Relaxed structures from a DFT study of interstitial C near the interface of SiO2 on the polar faces of 4H-SiC

They can include metastable forms and reference structures, such as a clean host or a free molecule. Learned potentials proposed many of the starting structures, and made any amorphous part.

A periodic cell (C92H8O63Si120, charge -4), relaxed in r2SCAN:
283
Lattice="11.0972 0 0 -0.4268 11.089 0 -0.8096 0.6209 25.9901" pbc="T T T"
C 4.119 4.668 0.53
C 4.976 1.675 0.625
C 3.175 7.627 0.614
C 0.991 5.309 0.703
C 6.247 6.883 0.671
C 8.332 9.074 0.714
C 2.378 10.567 0.73
C 10.915 0.141 0.766
C 7.999 1.04 0.759
C 1.944 2.409 0.751
C 10.043 3.063 0.791
C 7.087 3.896 0.799
C 0.213 8.315 0.824
C 5.345 9.834 0.756
C 9.214 6.066 0.87
Si 2.809 5.852 1.146
Si 3.691 2.962 1.214
Si 4.907 8.081 1.242
Si 6.628 2.197 1.341
Si 5.773 5.147 1.259
Si 1.947 8.827 1.332
Si 7.065 10.332 1.276
Si 4.083 11.073 1.324
Si 1.532 0.683 1.357
Si 0.645 3.59 1.368
Si 8.766 4.323 1.425
Si -0.185 6.601 1.429
Si 7.897 7.351 1.364
Si 10.031 9.531 1.387
Si 9.676 1.377 1.501
C 2.768 5.853 3.128
C 1.51 0.682 3.25
C 6.623 2.162 3.237
C 3.651 2.91 3.168
C 5.767 5.131 3.193
C 7.911 7.34 3.247
C 4.906 8.079 3.174
C 1.931 8.823 3.232
C 7.059 10.321 3.196
C 4.069 11.052 3.22
C 9.634 1.399 3.336
C 0.648 3.62 3.256
C 8.765 4.36 3.29
C -0.194 6.585 3.289
C 10.032 9.543 3.269
Si 3.222 1.195 3.846
Si 5.338 3.407 3.832
Si 2.372 4.137 3.816
Si 4.476 6.353 3.8
Si 1.526 7.084 3.846
Si 6.607 8.577 3.825
Si 3.641 9.314 3.836
Si 6.196 0.442 3.855
Si 0.246 1.907 3.912
Si 8.323 2.638 3.897
Si 10.476 4.854 3.892
Si 7.461 5.61 3.855
Si 9.613 7.82 3.888
Si 0.654 10.043 3.876
Si 8.75 10.763 3.9
C 5.336 3.39 5.744
C 2.361 4.131 5.735
C 7.464 5.606 5.749
C 4.471 6.352 5.72
C 1.51 7.083 5.746
C 6.605 8.573 5.733
C 3.63 9.309 5.743
C 6.188 0.427 5.751
C 3.207 1.177 5.757
C 0.221 1.906 5.793
C 8.316 2.637 5.777
C 10.464 4.857 5.773
C 9.605 7.815 5.774
C 0.642 10.041 5.775
C 8.741 10.764 5.782
Si 1.502 0.68 6.404
Si 9.597 1.404 6.393
Si 6.604 2.146 6.382
Si 3.631 2.902 6.383
Si 0.66 3.638 6.387
Si 8.745 4.37 6.369
Si 5.747 5.124 6.361
Si 2.779 5.853 6.376
Si -0.196 6.586 6.377
Si 7.879 7.336 6.366
Si 4.901 8.073 6.367
Si 1.93 8.805 6.379
Si 10.028 9.543 6.399
Si 7.028 10.287 6.394
Si 4.057 11.029 6.381
C 8.738 4.371 8.247
C 5.738 5.125 8.249
C 7.872 7.344 8.245
C 1.491 0.683 8.293
C 9.587 1.408 8.268
C 6.59 2.14 8.267
C 3.623 2.901 8.284
C 0.651 3.641 8.268
C 2.768 5.855 8.28
C -0.204 6.595 8.255
C 4.895 8.076 8.269
C 1.919 8.81 8.273
C 10.019 9.55 8.281
C 7.022 10.293 8.288
C 4.045 11.031 8.28
Si 9.168 6.122 8.844
Si 7.881 0.933 8.925
Si 4.886 1.663 8.944
Si 1.921 2.414 8.928
Si 10.04 3.129 8.868
Si 7.003 3.873 8.855
Si 4.042 4.623 8.922
Si 1.06 5.361 8.918
Si 6.172 6.845 8.897
Si 3.196 7.579 8.917
Si 0.207 8.32 8.904
Si 8.304 9.062 8.907
Si 5.315 9.797 8.921
Si 2.34 10.537 8.918
Si -0.653 11.278 8.911
C 10.041 3.124 10.73
C 6.991 3.87 10.709
C 9.157 6.128 10.695
C 7.877 0.946 10.84
C 1.911 2.428 10.828
C 4.032 4.63 10.823
C 1.047 5.363 10.83
C 6.167 6.847 10.797
C 3.189 7.586 10.828
C 0.197 8.317 10.788
C 8.293 9.072 10.796
C 5.307 9.802 10.831
C 2.326 10.541 10.807
C -0.667 11.289 10.795
C 4.878 1.66 10.862
Si 8.727 4.375 11.163
Si 1.469 0.694 11.412
Si 5.77 5.097 11.415
Si -0.274 6.585 11.415
Si 7.892 7.317 11.407
Si 1.892 8.818 11.423
Si 10.012 9.556 11.399
Si 7.019 10.301 11.444
Si 9.596 1.451 11.467
Si 6.593 2.195 11.475
Si 3.609 2.916 11.503
Si 0.593 3.632 11.472
Si 2.758 5.857 11.457
Si 4.899 8.073 11.468
Si 4.014 11.016 11.477
C 8.723 4.35 12.896
C 1.472 0.68 13.273
C 5.8 5.089 13.292
C -0.298 6.549 13.309
C 7.893 7.288 13.295
C 1.866 8.8 13.305
C 10.005 9.581 13.273
C 7.008 10.292 13.341
C 9.581 1.465 13.429
C 6.604 2.185 13.408
C 0.554 3.632 13.413
C 2.766 5.865 13.369
C 4.905 8.061 13.418
C 4.006 10.985 13.403
C 3.564 2.927 13.47
Si 9.585 7.832 13.831
Si 5.328 3.421 13.947
Si 10.198 4.812 13.917
Si 7.614 5.465 13.873
Si 4.536 6.303 13.929
Si 1.399 7.076 13.905
Si 0.604 10.054 13.886
Si 8.72 10.801 13.933
Si 6.151 0.438 13.972
Si 3.149 1.155 13.961
Si 0.215 1.883 13.973
Si 8.344 2.87 13.963
Si 2.228 4.197 14.045
Si 6.65 8.532 13.964
Si 3.543 9.222 14.034
C 8.722 4.419 15.217
H 1.243 7.15 15.353
O 9.524 7.97 15.478
O 0.654 10.215 15.542
O 5.965 0.405 15.59
O 2.938 1.026 15.602
O 5.451 3.623 15.603
O 4.709 6.166 15.575
O 6.96 8.585 15.607
O 8.719 10.537 15.573
O 0.408 1.667 15.655
O 1.994 4.462 15.676
O 3.307 8.943 15.665
Si 8.464 9.021 16.117
Si 1.504 0.555 16.218
H 8.71 4.466 16.303
Si 5.13 4.912 16.519
H 10.307 1.759 17.008
Si 6.106 0.752 17.14
Si 2.356 5.124 17.112
O 2.391 6.744 17.119
Si 3.023 8.242 17.111
O 7.33 1.788 17.29
O 3.838 4.569 17.442
O 4.774 1.472 17.742
O 6.205 5.289 17.666
O 8.696 8.967 17.694
O 4.463 8.183 17.833
O 1.181 11.509 17.828
O 9.92 1.541 17.869
O 5.964 10.425 17.893
O 2.024 9.104 18.055
Si 8.508 2.131 18.334
O 1.442 4.589 18.336
O 8.591 3.748 18.509
O 8.834 6.464 18.637
Si 5.493 9.084 18.673
Si 8.309 7.977 18.904
Si 1.421 10.322 18.937
O 6.703 8.082 19.04
Si 4.455 2.221 19.151
O 2.898 2.616 19.31
Si 5.776 5.042 19.25
O 5.405 3.48 19.417
Si 8.582 5.07 19.445
O 0.002 9.995 19.627
O 8.084 1.366 19.697
Si 1.768 3.712 19.682
H 4.722 5.931 19.724
O 4.798 9.563 20.037
O 0.39 2.977 20.133
O 7.124 5.248 20.125
O 8.982 8.55 20.235
O 2.439 10.66 20.172
O 4.885 1.16 20.276
O 9.693 4.865 20.578
Si 3.983 10.774 20.717
Si 10.024 9.649 20.79
O 2.254 4.63 20.933
Si 8.574 1.109 21.214
Si -0.664 3.575 21.234
O 9.19 10.956 21.252
O 9.367 2.45 21.647
O 0.934 6.633 21.939
O -0.339 8.96 22.037
O 7.27 0.861 22.133
Si 1.489 5.141 22.311
O 4.417 10.741 22.268
O 0.186 4.14 22.468
Si -0.001 7.597 22.837
Si 5.585 11.531 23.097
O 9.751 6.733 23.176
O 2.211 5.004 23.704
O 5.313 1.672 23.834
C 3.384 7.249 23.881
O 4.524 8.242 23.985
O 8.774 4.409 24.082
O 4.206 3.876 24.244
O 0.652 8.025 24.245
O 2.784 1.512 24.324
O 9.838 2.077 24.316
O 7.049 8.263 24.297
O 2.374 9.939 24.311
O 8.786 10.475 24.329
O 6.201 10.636 24.278
O 0.1 11.301 24.318
Si 3.707 5.502 24.433
O 5.486 5.892 24.394
Si 9.515 5.82 24.485
Si 4.135 2.37 24.709
Si 2.224 8.321 24.674
Si 5.683 7.444 24.765
Si 7.421 9.739 24.844
Si 10.168 0.594 24.894
Si 1.628 11.252 24.862
Si 8.821 3.11 25.061
O 7.511 2.092 25.344
O -0.152 5.634 25.272
O 8.482 6.63 25.418
H 1.066 3.055 25.644
H 6.293 4.538 25.693
H -0.612 8.887 25.721
H 4.51 10.458 25.654

A periodic cell (C92H8O63Si120), relaxed in r2SCAN:
283
Lattice="11.0972 0 0 -0.4268 11.089 0 -0.8096 0.6209 25.9901" pbc="T T T"
C 4.034 4.63 0.535
C 4.933 1.635 0.644
C 10.856 0.107 0.749
C 7.965 1.055 0.726
C 0.968 5.31 0.749
C 6.12 6.881 0.728
C 3.18 7.623 0.656
C 8.269 9.033 0.698
C 2.329 10.555 0.749
C 1.884 2.38 0.759
C 10.019 3.056 0.777
C 7.021 3.908 0.761
C 9.171 6.08 0.794
C 0.183 8.289 0.796
C 5.306 9.816 0.806
Si 3.62 2.893 1.245
Si 2.747 5.86 1.198
Si 6.596 2.187 1.337
Si 5.722 5.14 1.294
Si 7.834 7.327 1.339
Si 1.898 8.816 1.334
Si 7.035 10.331 1.275
Si 1.463 0.655 1.368
Si 0.606 3.581 1.386
Si 8.733 4.326 1.371
Si -0.236 6.592 1.436
Si 4.865 8.095 1.388
Si 9.981 9.499 1.368
Si 4.035 11.046 1.366
Si 9.639 1.368 1.483
C 2.747 5.847 3.144
C 6.594 2.157 3.228
C 3.617 2.898 3.169
C 8.733 4.362 3.249
C 5.722 5.115 3.197
C 7.869 7.324 3.228
C 1.902 8.809 3.231
C 7.034 10.318 3.195
C 4.032 11.04 3.245
C 1.468 0.668 3.253
C 9.603 1.391 3.321
C 0.618 3.611 3.264
C -0.228 6.577 3.288
C 4.872 8.082 3.253
C 9.997 9.524 3.253
Si 5.308 3.39 3.843
Si 2.338 4.127 3.828
Si 7.435 5.598 3.85
Si 4.445 6.343 3.838
Si 6.592 8.577 3.845
Si 6.17 0.435 3.86
Si 3.181 1.18 3.859
Si 0.21 1.896 3.916
Si 8.299 2.637 3.881
Si 10.441 4.847 3.888
Si 1.491 7.078 3.855
Si 9.575 7.808 3.886
Si 3.598 9.315 3.878
Si 0.616 10.028 3.877
Si 8.727 10.755 3.896
C 5.312 3.383 5.745
C 2.341 4.128 5.739
C 7.441 5.599 5.744
C 4.452 6.345 5.739
C 6.59 8.57 5.743
C 6.169 0.421 5.755
C 3.181 1.175 5.762
C 0.2 1.899 5.792
C 8.297 2.635 5.765
C 10.441 4.853 5.768
C 1.49 7.077 5.751
C 9.582 7.811 5.77
C 3.603 9.309 5.769
C 0.619 10.033 5.774
C 8.724 10.759 5.778
Si 1.479 0.671 6.405
Si 9.578 1.399 6.386
Si 6.586 2.141 6.378
Si 3.611 2.895 6.389
Si 0.637 3.631 6.382
Si 8.726 4.364 6.373
Si 5.729 5.113 6.365
Si 2.76 5.847 6.388
Si -0.22 6.582 6.374
Si 7.864 7.33 6.367
Si 4.883 8.071 6.377
Si 1.903 8.802 6.395
Si 10.009 9.535 6.401
Si 7.015 10.283 6.398
Si 4.035 11.031 6.395
C 5.727 5.115 8.249
C 7.862 7.336 8.243
C 1.478 0.674 8.295
C 9.577 1.396 8.26
C 6.582 2.131 8.263
C 3.613 2.89 8.289
C 0.643 3.632 8.262
C 8.731 4.362 8.252
C 2.758 5.846 8.286
C -0.214 6.586 8.252
C 4.886 8.069 8.272
C 1.905 8.801 8.286
C 10.011 9.539 8.286
C 7.015 10.285 8.291
C 4.035 11.026 8.292
Si 6.993 3.862 8.843
Si 9.162 6.118 8.835
Si 7.875 0.922 8.92
Si 4.883 1.657 8.944
Si 1.909 2.405 8.929
Si 10.038 3.111 8.856
Si 4.033 4.613 8.923
Si 1.051 5.351 8.917
Si 6.164 6.836 8.895
Si 3.188 7.571 8.923
Si 0.197 8.305 8.909
Si 8.296 9.05 8.91
Si 5.309 9.789 8.928
Si 2.33 10.527 8.922
Si -0.665 11.271 8.914
C 10.051 3.099 10.719
C 6.986 3.852 10.695
C 9.162 6.123 10.685
C 7.879 0.926 10.832
C 1.907 2.413 10.836
C 4.038 4.614 10.831
C 1.051 5.347 10.828
C 6.167 6.834 10.793
C 3.193 7.572 10.83
C 0.193 8.3 10.801
C 8.296 9.049 10.806
C 5.31 9.788 10.832
C 2.326 10.528 10.81
C -0.668 11.278 10.807
C 4.88 1.655 10.873
Si 8.732 4.358 11.115
Si 1.472 0.679 11.419
Si 5.772 5.096 11.398
Si -0.257 6.565 11.41
Si 7.882 7.303 11.4
Si 1.897 8.803 11.431
Si 10.014 9.547 11.409
Si 9.587 1.429 11.463
Si 6.607 2.167 11.457
Si 3.6 2.905 11.506
Si 0.604 3.626 11.466
Si 2.764 5.848 11.464
Si 4.902 8.065 11.472
Si 7.021 10.283 11.451
Si 4.021 11.002 11.485
C 8.739 4.342 12.839
C 1.477 0.68 13.277
C 5.816 5.082 13.278
C -0.284 6.537 13.314
C 7.902 7.274 13.299
C 1.88 8.8 13.308
C 10.017 9.562 13.28
C 7.021 10.282 13.341
C 9.585 1.456 13.444
C 6.621 2.178 13.388
C 0.566 3.63 13.422
C 2.783 5.862 13.37
C 4.921 8.058 13.416
C 4.019 10.983 13.405
C 3.582 2.923 13.468
Si 7.636 5.441 13.813
Si 8.355 2.882 13.896
Si 10.195 4.796 13.868
Si 4.554 6.302 13.93
Si 1.422 7.076 13.913
Si 9.597 7.819 13.865
Si 0.619 10.049 13.901
Si 8.73 10.781 13.947
Si 6.167 0.431 13.968
Si 3.165 1.15 13.971
Si 0.227 1.878 14.004
Si 5.347 3.411 13.964
Si 6.664 8.529 13.98
Si 3.56 9.22 14.044
Si 2.248 4.199 14.055
C 8.718 4.409 15.165
H 1.266 7.15 15.361
O 9.541 7.952 15.497
O 0.676 10.218 15.548
O 6.035 0.442 15.582
O 2.964 1.034 15.605
O 5.506 3.612 15.597
O 4.793 6.164 15.559
O 6.992 8.565 15.614
O 8.733 10.524 15.581
O 0.436 1.667 15.666
O 1.996 4.488 15.673
O 3.345 8.948 15.666
Si 1.538 0.551 16.234
Si 8.489 9.012 16.152
H 8.696 4.45 16.25
Si 5.191 4.908 16.515
Si 6.227 0.736 17.143
H 10.396 1.755 17.07
Si 2.411 5.138 17.109
O 2.466 6.755 17.112
Si 3.102 8.251 17.127
O 7.433 1.797 17.298
O 3.89 4.564 17.411
O 6.3 5.273 17.626
O 8.769 8.956 17.719
O 4.884 1.385 17.793
O 4.561 8.189 17.811
O 6.145 10.389 17.825
O 1.232 11.51 17.834
O 10.005 1.517 17.923
O 2.112 9.111 18.078
O 1.51 4.596 18.34
Si 8.598 2.133 18.368
O 8.713 3.752 18.526
Si 5.617 9.085 18.631
O 8.948 6.466 18.686
Si 1.495 10.333 18.946
Si 8.414 7.978 18.953
O 6.801 8.079 19.078
Si 4.554 2.206 19.157
Si 5.885 5.025 19.215
O 2.99 2.599 19.259
O 5.509 3.466 19.37
Si 8.688 5.066 19.475
Si 1.871 3.685 19.648
H 4.809 5.902 19.637
O 8.159 1.389 19.741
O 0.082 10.017 19.651
O 4.904 9.643 19.954
O 7.212 5.235 20.12
O 0.502 2.98 20.157
O 2.521 10.688 20.169
O 9.104 8.543 20.288
O 4.945 1.215 20.366
O 9.779 4.854 20.64
Si 4.065 10.794 20.691
Si -0.966 9.666 20.829
O 2.414 4.594 20.907
Si 8.666 1.119 21.248
Si -0.55 3.568 21.26
O 9.258 10.945 21.311
O 4.341 7.122 21.638
O 9.497 2.439 21.692
C 3.595 7.959 21.74
O 1.05 6.642 21.757
O -0.15 9.025 22.078
O 7.352 0.91 22.184
Si 1.596 5.174 22.189
O 4.543 10.658 22.241
O 0.353 4.154 22.484
Si 0.29 7.646 22.781
Si 5.627 11.56 23.066
O 10.034 6.85 23.245
O 2.399 5.381 23.571
O 5.213 1.632 23.774
O 1.323 7.919 24.012
O 8.868 4.477 24.1
O 9.789 2.02 24.31
O 4.176 3.755 24.285
O 4.822 6.191 24.278
O 6.49 8.336 24.294
O 8.7 10.365 24.329
O 6.169 10.76 24.348
O 0.037 11.19 24.335
O 2.641 1.58 24.357
O 2.532 10.111 24.371
Si 9.602 5.909 24.479
Si 3.587 5.185 24.649
Si 4.087 2.232 24.744
Si 2.644 8.533 24.782
Si 7.276 9.702 24.84
Si 5.067 7.694 24.859
Si 1.551 11.288 24.893
Si 9.657 11.604 24.872
Si 8.826 3.125 25.034
O 7.457 2.162 25.316
O -0.092 5.699 25.308
O 8.527 6.796 25.33
H 0.999 3.016 25.653
H 6.236 4.521 25.655
H -0.645 8.859 25.69
H 4.461 10.446 25.704

A periodic cell (C92H8O63Si120), relaxed in r2SCAN:
283
Lattice="11.0972 0 0 -0.4268 11.089 0 -0.8096 0.6209 25.9901" pbc="T T T"
C 4.03 4.625 0.532
C 4.931 1.63 0.644
C 7.964 1.05 0.725
C 0.967 5.305 0.749
C 6.117 6.877 0.719
C 3.178 7.616 0.655
C 8.269 9.032 0.701
C 2.328 10.549 0.749
C 10.856 0.103 0.75
C 1.883 2.375 0.758
C 10.017 3.053 0.776
C 7.019 3.903 0.759
C 9.169 6.075 0.798
C 0.182 8.284 0.796
C 5.306 9.812 0.806
Si 3.618 2.888 1.244
Si 2.745 5.854 1.199
Si 6.594 2.182 1.335
Si 5.72 5.138 1.29
Si 7.83 7.323 1.335
Si 1.896 8.81 1.335
Si 7.034 10.327 1.276
Si 1.462 0.651 1.368
Si 0.605 3.577 1.385
Si 8.73 4.322 1.372
Si -0.238 6.587 1.436
Si 4.867 8.088 1.383
Si 9.98 9.496 1.37
Si 4.034 11.041 1.366
Si 9.637 1.364 1.483
C 2.745 5.843 3.144
C 6.592 2.154 3.227
C 3.615 2.894 3.168
C 8.731 4.358 3.25
C 5.721 5.112 3.194
C 7.867 7.32 3.227
C 1.901 8.805 3.231
C 7.033 10.315 3.196
C 4.031 11.037 3.245
C 1.467 0.664 3.253
C 9.601 1.387 3.321
C 0.616 3.607 3.263
C -0.23 6.573 3.289
C 4.871 8.078 3.25
C 9.996 9.52 3.254
Si 5.307 3.387 3.841
Si 2.336 4.124 3.828
Si 7.433 5.595 3.848
Si 4.444 6.34 3.836
Si 6.59 8.573 3.844
Si 6.168 0.432 3.86
Si 3.18 1.177 3.859
Si 0.209 1.893 3.916
Si 8.297 2.634 3.881
Si 10.44 4.844 3.887
Si 1.49 7.074 3.855
Si 9.573 7.805 3.885
Si 3.598 9.311 3.876
Si 0.615 10.024 3.877
Si 8.725 10.752 3.896
C 5.31 3.381 5.744
C 2.34 4.125 5.738
C 7.439 5.597 5.744
C 4.451 6.343 5.738
C 6.589 8.567 5.742
C 6.167 0.419 5.755
C 3.18 1.173 5.762
C 0.198 1.897 5.792
C 8.295 2.633 5.765
C 10.439 4.85 5.768
C 1.489 7.075 5.751
C 9.58 7.809 5.77
C 3.601 9.307 5.769
C 0.618 10.03 5.774
C 8.723 10.757 5.778
Si 1.478 0.669 6.405
Si 9.577 1.397 6.386
Si 6.584 2.139 6.378
Si 3.61 2.893 6.389
Si 0.636 3.629 6.382
Si 8.725 4.362 6.372
Si 5.728 5.111 6.364
Si 2.758 5.845 6.387
Si -0.221 6.58 6.373
Si 7.862 7.328 6.366
Si 4.882 8.069 6.376
Si 1.902 8.8 6.395
Si 10.007 9.533 6.4
Si 7.014 10.28 6.398
Si 4.034 11.029 6.395
C 5.725 5.114 8.248
C 7.86 7.335 8.243
C 1.476 0.673 8.295
C 9.575 1.395 8.26
C 6.58 2.131 8.263
C 3.611 2.889 8.289
C 0.641 3.631 8.262
C 8.729 4.361 8.251
C 2.756 5.845 8.285
C -0.216 6.585 8.251
C 4.884 8.068 8.272
C 1.903 8.8 8.285
C 10.009 9.538 8.286
C 7.013 10.284 8.29
C 4.033 11.025 8.291
Si 6.992 3.862 8.843
Si 9.16 6.117 8.834
Si 7.873 0.921 8.92
Si 4.881 1.656 8.943
Si 1.907 2.405 8.929
Si 10.037 3.11 8.856
Si 4.032 4.612 8.922
Si 1.05 5.35 8.916
Si 6.162 6.834 8.895
Si 3.186 7.57 8.923
Si 0.195 8.304 8.909
Si 8.295 9.049 8.909
Si 5.307 9.788 8.927
Si 2.329 10.526 8.921
Si -0.667 11.269 8.914
C 10.049 3.099 10.719
C 6.984 3.853 10.694
C 9.161 6.123 10.684
C 7.877 0.926 10.832
C 1.905 2.413 10.836
C 4.036 4.614 10.831
C 1.049 5.347 10.827
C 6.165 6.834 10.793
C 3.191 7.572 10.83
C 0.192 8.299 10.801
C 8.294 9.049 10.806
C 5.308 9.789 10.832
C 2.324 10.528 10.81
C -0.67 11.278 10.807
C 4.879 1.655 10.872
Si 8.731 4.359 11.114
Si 1.47 0.679 11.419
Si 5.77 5.096 11.398
Si -0.259 6.565 11.41
Si 7.88 7.303 11.4
Si 1.895 8.804 11.431
Si 10.012 9.547 11.409
Si 9.585 1.429 11.463
Si 6.605 2.168 11.457
Si 3.599 2.905 11.506
Si 0.602 3.626 11.466
Si 2.762 5.848 11.463
Si 4.901 8.065 11.472
Si 7.019 10.283 11.451
Si 4.019 11.002 11.484
C 8.738 4.343 12.839
C 1.475 0.681 13.277
C 5.814 5.084 13.279
C -0.286 6.538 13.314
C 7.9 7.275 13.298
C 1.878 8.801 13.308
C 10.015 9.563 13.28
C 7.019 10.284 13.342
C 9.583 1.456 13.444
C 6.619 2.181 13.388
C 0.564 3.63 13.422
C 2.781 5.863 13.37
C 4.919 8.06 13.415
C 4.016 10.984 13.404
C 3.58 2.925 13.469
Si 7.635 5.442 13.813
Si 8.353 2.883 13.896
Si 10.194 4.797 13.868
Si 4.552 6.304 13.929
Si 1.42 7.077 13.912
Si 9.595 7.819 13.865
Si 0.617 10.05 13.901
Si 8.727 10.782 13.947
Si 6.164 0.434 13.966
Si 3.163 1.151 13.972
Si 0.225 1.879 14.004
Si 5.345 3.414 13.967
Si 6.662 8.53 13.979
Si 3.559 9.222 14.043
Si 2.246 4.2 14.054
C 8.716 4.41 15.165
H 1.264 7.151 15.36
O 9.539 7.953 15.496
O 0.674 10.219 15.549
O 6.027 0.457 15.579
O 2.962 1.035 15.606
O 5.504 3.62 15.601
O 4.789 6.17 15.559
O 6.99 8.564 15.613
O 8.731 10.525 15.581
O 0.434 1.668 15.667
O 1.994 4.49 15.672
O 3.345 8.952 15.666
Si 1.536 0.553 16.235
Si 8.487 9.013 16.152
H 8.695 4.451 16.25
Si 5.186 4.916 16.517
Si 6.229 0.742 17.139
H 10.392 1.755 17.071
Si 2.405 5.143 17.108
O 2.466 6.759 17.109
Si 3.098 8.256 17.126
O 7.43 1.808 17.296
O 3.885 4.572 17.414
O 6.289 5.291 17.633
O 8.768 8.955 17.719
O 4.887 1.378 17.805
O 4.556 8.204 17.817
O 6.163 10.39 17.8
O 1.23 11.512 17.836
O 10.001 1.519 17.925
O 2.099 9.111 18.071
O 1.498 4.603 18.334
Si 8.595 2.138 18.369
O 8.71 3.757 18.529
Si 5.623 9.1 18.62
O 8.944 6.468 18.69
Si 1.489 10.331 18.944
Si 8.41 7.98 18.953
O 6.796 8.085 19.078
Si 4.543 2.219 19.154
O 2.978 2.607 19.241
Si 5.882 5.035 19.22
O 5.501 3.477 19.362
Si 8.687 5.069 19.481
Si 1.86 3.691 19.641
O 8.151 1.394 19.741
H 4.813 5.911 19.671
O 0.077 10.021 19.653
O 4.928 9.692 19.937
O 7.21 5.237 20.126
O 0.493 2.983 20.154
O 2.521 10.67 20.171
O 9.099 8.545 20.289
O 4.917 1.247 20.383
O 9.774 4.855 20.647
Si 4.064 10.817 20.681
Si -0.973 9.668 20.831
O 2.408 4.596 20.898
Si 8.656 1.119 21.248
Si -0.553 3.567 21.264
O 3.687 7.459 21.287
O 9.251 10.948 21.31
O 9.49 2.439 21.694
O 1.022 6.639 21.748
C 4.568 7.696 21.949
O -0.156 9.028 22.079
O 7.338 0.901 22.177
Si 1.593 5.183 22.179
O 4.518 10.654 22.234
O 0.357 4.152 22.483
Si 0.281 7.644 22.777
Si 5.616 11.545 23.063
O 10.027 6.856 23.254
O 2.409 5.394 23.554
O 5.211 1.619 23.78
O 1.337 7.919 23.988
O 8.873 4.471 24.098
O 9.794 2.016 24.311
O 4.157 3.742 24.276
O 4.833 6.166 24.284
O 6.518 8.317 24.317
O 8.697 10.365 24.331
O 6.16 10.735 24.336
O 0.036 11.178 24.337
O 2.637 1.569 24.357
O 2.535 10.103 24.373
Si 9.604 5.903 24.482
Si 3.582 5.176 24.646
Si 4.081 2.222 24.744
Si 5.076 7.684 24.837
Si 2.646 8.523 24.785
Si 7.279 9.695 24.844
Si 1.55 11.278 24.895
Si 9.657 11.6 24.874
Si 8.828 3.12 25.034
O 7.46 2.153 25.314
O -0.086 5.696 25.306
O 8.529 6.784 25.336
H 0.997 3.01 25.653
H 6.237 4.516 25.653
H -0.648 8.855 25.691
H 4.462 10.443 25.704
